Computed properties of Sc2PO (R-3m)

The starting structure is a guess, made by putting other elements into a known structure and scaling its cell.

Structure relaxed by r2SCAN in our DFT code. Relaxed separately: the hybrid HSE06 (our DFT code).

Computing times, on virtual CPUs of a shared AMD EPYC server
Method | k-points | One run
r2SCAN (our DFT code) | 11×11×11 | 34 s on 1 CPU
SCAN (VASP) | 11×11×11 | not given
HSE06 (our DFT code) | 9×9×9 | 27 s on 4 CPUs
One run is the wall time to compute the 4-atom cell from scratch, at fixed geometry with those k-points, plus any analysis of its bands, orbitals and charges, which differs between methods.

The formation energy's elemental references include orthorhombic P. The plasma energy is the unscreened one, from the bands' slopes on the Fermi surface, which was sampled on a fine grid of its own, and not on the k-mesh. It is not the plasmon's energy, which is shifted by transitions between bands. Among metals that have been measured, Drude fits to optical data mostly come within 10% of such values for simple and noble metals. They are up to about 40% lower for transition metals and their compounds, and lower still for strongly correlated ones. The mean over directions is a root mean square. The resistivity is only the part that phonons cause in a perfect, ordered crystal, by the Boltzmann equation with harmonic phonons and no thermal expansion. In tests, half of 74 compounds measured 1.1 to 2 times r2SCAN's value, or 1.2 to 2.1 times PBEsol's, in part from their defects. A quarter measured more, carbides often several times as much, and a few about a third less than was computed. Oxides are less sure: in IrO₂, both functionals give only about a quarter of a clean crystal's value. The mean over directions is the inverse of the mean conductivity, and is near a polycrystal's value. HSE06 tends to make a metal's bands too wide and its moments too large, so a GGA is often nearer to measurement.

{"space_group": "R-3m (No. 166, hexagonal axes)", "abc_angstrom": [3.464, 3.464, 16.926], "angles": [90, 90, 120], "sites": [["O", "3b", 0, 0, 0.5], ["P", "3a", 0, 0, 0], ["Sc", "6c", 0, 0, 0.2406]]}

At 0 K, r2SCAN finds no imaginary vibration in a supercell of 256 atoms.

Property | r2SCAN | HSE06
Formation energy (eV/atom) | −2.293 | −2.190
Volume per atom (Å³) | 14.65 | 14.55
Resistivity from phonons at 300 K (mean over directions), in μΩ cm | 35.4 | n/a
Drude plasma energy (mean over directions), in eV | 4.74 | n/a

It has no band gap in r2SCAN, and the states at the Fermi level are mainly Sc d. It has none in HSE06 either.